Relaxed crystal structures

HfRhBi (F-43m), relaxed in r2SCAN:
{"group": "F-43m", "cell": {"a": 6.379}, "sites": [["Hf", "4a", 0, 0, 0], ["Rh", "4c", 0.25, 0.25, 0.25], ["Bi", "4b", 0.5, 0.5, 0.5]]}

HfRhSb (F-43m), relaxed in r2SCAN:
{"group": "F-43m", "cell": {"a": 6.265}, "sites": [["Hf", "4a", 0, 0, 0], ["Rh", "4c", 0.25, 0.25, 0.25], ["Sb", "4b", 0.5, 0.5, 0.5]]}

HfRhAs (F-43m), relaxed in r2SCAN:
{"group": "F-43m", "cell": {"a": 6.045}, "sites": [["Hf", "4a", 0, 0, 0], ["Rh", "4c", 0.25, 0.25, 0.25], ["As", "4b", 0.5, 0.5, 0.5]]}

Hf2Rh2SiTe (P-4m2), relaxed in r2SCAN:
{"group": "P-4m2", "cell": {"a": 4.348, "c": 6.122}, "sites": [["Si", "1a", 0, 0, 0], ["Hf", "1b", 0.5, 0.5, 0], ["Te", "1c", 0.5, 0.5, 0.5], ["Hf", "1d", 0, 0, 0.5], ["Rh", "2g", 0, 0.5, 0.2462]]}

Hf2Rh2BiAs (P-4m2), relaxed in r2SCAN:
{"group": "P-4m2", "cell": {"a": 4.393, "c": 6.229}, "sites": [["As", "1a", 0, 0, 0], ["Hf", "1b", 0.5, 0.5, 0], ["Bi", "1c", 0.5, 0.5, 0.5], ["Hf", "1d", 0, 0, 0.5], ["Rh", "2g", 0, 0.5, 0.2371]]}

Hf2Rh2In (P4/mbm), relaxed in r2SCAN:
{"group": "P4/mbm", "cell": {"a": 7.559, "c": 3.209}, "sites": [["Hf", "4g", 0.1634, 0.6634, 0], ["Rh", "4h", 0.3672, 0.8672, 0.5], ["In", "2b", 0, 0, 0.5]]}

YHfRhAs2 (R3m), relaxed in r2SCAN:
{"group": "R3m", "cell": {"a": 4.178, "c": 20.937}, "sites": [["As", "3a", 0, 0, 0], ["Rh", "3a", 0, 0, 0.1222], ["Y", "3a", 0, 0, 0.255], ["As", "3a", 0, 0, 0.498], ["Hf", "3a", 0, 0, 0.7409]]}

HfRh2Be (Fm-3m), relaxed in r2SCAN:
{"group": "Fm-3m", "cell": {"a": 6.097}, "sites": [["Hf", "4a", 0, 0, 0], ["Be", "4b", 0.5, 0.5, 0.5], ["Rh", "8c", 0.25, 0.25, 0.25]]}

Hf3CoRh2As3 (P3m1), relaxed in r2SCAN:
{"group": "P3m1", "cell": {"a": 4.209, "c": 10.339}, "sites": [["Co", "1a", 0, 0, 0], ["Hf", "1a", 0, 0, 0.2403], ["As", "1a", 0, 0, 0.7608], ["As", "1c", "2/3", "1/3", 0.0749], ["Rh", "1c", "2/3", "1/3", 0.3281], ["Hf", "1c", "2/3", "1/3", 0.583], ["As", "1b", "1/3", "2/3", 0.416], ["Rh", "1b", "1/3", "2/3", 0.6697], ["Hf", "1b", "1/3", "2/3", 0.923]]}

Hf3NiRh2As3 (P3m1), relaxed in r2SCAN:
{"group": "P3m1", "cell": {"a": 4.234, "c": 10.344}, "sites": [["Ni", "1a", 0, 0, 0], ["Hf", "1a", 0, 0, 0.244], ["As", "1a", 0, 0, 0.761], ["As", "1c", "2/3", "1/3", 0.0798], ["Rh", "1c", "2/3", "1/3", 0.3338], ["Hf", "1c", "2/3", "1/3", 0.5862], ["As", "1b", "1/3", "2/3", 0.4186], ["Rh", "1b", "1/3", "2/3", 0.6717], ["Hf", "1b", "1/3", "2/3", 0.9265]]}

HfRhSn (P-62c), relaxed in r2SCAN:
{"group": "P-62c", "cell": {"a": 7.33, "c": 7.215}, "sites": [["Hf", "6h", 0.612, 0.0181, 0.25], ["Rh", "4f", "1/3", "2/3", 0.0372], ["Rh", "2b", 0, 0, 0.25], ["Sn", "6g", 0.2705, 0, 0]]}
